Relaxed crystal structures

YCrO4 (I41/a), relaxed in PBE+U:
{"group": "I4_1/a", "origin": 2, "cell": {"a": 5.037, "c": 11.373}, "sites": [["Y", "4b", 0, 0.25, 0.625], ["Cr", "4a", 0, 0.25, 0.125], ["O", "16f", 0.1432, -0.008, 0.2018]]}

CrTaO4 (P21/c), relaxed in r2SCAN+U:
{"group": "P2_1/c", "cell": {"a": 6.02, "b": 4.679, "c": 5.559, "beta": 123.07}, "sites": [["Cr", "2a", 0, 0, 0], ["Ta", "2b", 0.5, 0, 0], ["O", "4e", 0.1572, 0.3053, 0.3019], ["O", "4e", 0.6489, 0.3053, 0.3025]]}
